Relaxed surfaces of TlVCl3 (P63/mmc)

Miller indices refer to the conventional cell with roughly a = 6.9 Å, c = 6.0 Å. A slab's termination, or an adsorbate's site, needn't be the most stable one. Unless it was free, the lattice is the bulk crystal's, which may come from another functional.

A (10-10) slab (12 Cl, 4 Tl and 4 V atoms), relaxed in r2SCAN+rVV10 with the first 8 atoms held:
20
Lattice="5.8515 0 0 0 6.8868 0 0 0 24.4977" pbc="T T F"
Cl 4.389 1.711 10.256
Cl 4.389 5.176 10.256
Cl 1.463 0 11.243
Tl 1.463 3.443 11.255
Tl 4.389 0 13.242
Cl 4.389 3.443 13.255
Cl 1.463 1.733 14.242
Cl 1.463 5.154 14.242
Cl 4.389 0 7.29
Tl 4.386 3.443 7.665
Cl 1.463 1.744 8.295
Cl 1.463 5.142 8.295
V 0.012 0 9.236
V 2.914 0 9.236
V 2.938 3.443 15.262
V 5.839 3.443 15.261
Cl 4.389 1.699 16.203
Cl 4.389 5.188 16.203
Tl 1.46 0 16.832
Cl 1.463 3.443 17.208

A (21-30) slab (36 Cl, 12 Tl and 12 V atoms), relaxed in r2SCAN+rVV10 with the first 28 atoms held:
60
Lattice="5.8515 0 0 0 18.2185 0 0 0 29.563" pbc="T T F"
Cl 1.463 3.261 11.788
Cl 1.463 12.353 11.773
Cl 4.389 5.2 12.161
Tl 4.389 14.317 12.152
Tl 1.463 0.003 12.903
Cl 1.463 9.12 12.894
Cl 4.389 1.967 13.282
Cl 4.389 11.06 13.268
V 0 3.907 13.655
V 2.926 3.907 13.655
Cl 1.463 5.847 14.027
Cl 1.463 14.973 14.042
Tl 4.389 7.811 14.406
Cl 4.389 16.913 14.415
Cl 1.463 2.614 15.148
Tl 1.463 11.715 15.157
Cl 4.389 4.554 15.521
Cl 4.389 13.679 15.536
V 0 15.62 15.908
V 2.926 15.62 15.908
Cl 1.463 8.467 16.295
Cl 1.463 17.56 16.281
Tl 4.389 1.305 16.66
Cl 4.389 10.407 16.669
Tl 1.463 5.209 17.411
Cl 1.463 14.326 17.402
Cl 4.389 7.173 17.79
Cl 4.389 16.266 17.775
Cl 1.462 16.177 7.325
Cl 4.388 0.048 7.716
Tl 1.457 13.312 8.665
Cl 4.388 14.951 8.84
V 0.002 16.919 9.118
V 2.923 16.918 9.118
Cl 1.463 9.719 9.546
Cl 1.463 0.65 9.575
Cl 4.389 11.728 9.909
Tl 4.385 2.159 9.99
Cl 1.462 15.652 10.682
Tl 1.453 6.79 10.956
Cl 4.388 17.539 11.037
Cl 4.389 8.436 11.065
V 2.938 10.412 11.368
V 5.84 10.413 11.368
V 0.012 9.114 18.195
V 2.914 9.114 18.195
Cl 1.462 1.988 18.526
Cl 1.463 11.091 18.498
Tl 4.379 12.737 18.607
Cl 4.388 3.875 18.881
Tl 1.46 17.367 19.573
Cl 1.463 7.798 19.654
Cl 4.388 0.658 19.988
Cl 4.389 9.808 20.017
V 2.927 2.608 20.445
V 5.849 2.608 20.445
Cl 1.463 4.575 20.723
Tl 4.383 6.214 20.898
Cl 1.462 1.26 21.847
Cl 4.388 3.35 22.238

A (11-20) slab (24 Cl, 8 Tl and 8 V atoms), relaxed in r2SCAN+rVV10 with the first 16 atoms held:
40
Lattice="5.8515 0 0 0 11.9249 0 0 0 28.3116" pbc="T T F"
Tl 4.389 1.988 12.434
Cl 1.463 3.987 12.434
V 0 5.962 12.434
V 2.926 5.962 12.434
Cl 4.389 7.938 12.434
Tl 1.463 9.937 12.434
Cl 4.389 4.974 14.145
Cl 1.463 6.951 14.145
Cl 1.463 0.988 14.167
Cl 4.389 10.937 14.167
V 0 0 15.877
V 2.926 0 15.877
Cl 4.389 1.975 15.877
Tl 1.463 3.975 15.877
Tl 4.389 7.95 15.877
Cl 1.463 9.949 15.877
Cl 1.463 1.062 7.335
Cl 4.389 10.863 7.335
V 0 0 8.96
V 2.926 0 8.96
Cl 4.389 1.994 9.051
Cl 1.463 9.931 9.051
Tl 1.464 3.586 9.191
Tl 4.388 8.339 9.191
Cl 1.463 0.96 10.733
Cl 4.389 4.983 10.715
Cl 1.463 6.942 10.715
Cl 4.389 10.965 10.733
Cl 1.463 0.979 17.597
Cl 4.389 5.003 17.579
Cl 1.463 6.922 17.579
Cl 4.389 10.946 17.597
Tl 4.389 2.377 19.121
Tl 1.462 9.548 19.121
Cl 1.463 3.968 19.261
Cl 4.389 7.957 19.261
V 0 5.962 19.352
V 2.926 5.962 19.352
Cl 4.389 4.9 20.977
Cl 1.463 7.025 20.977
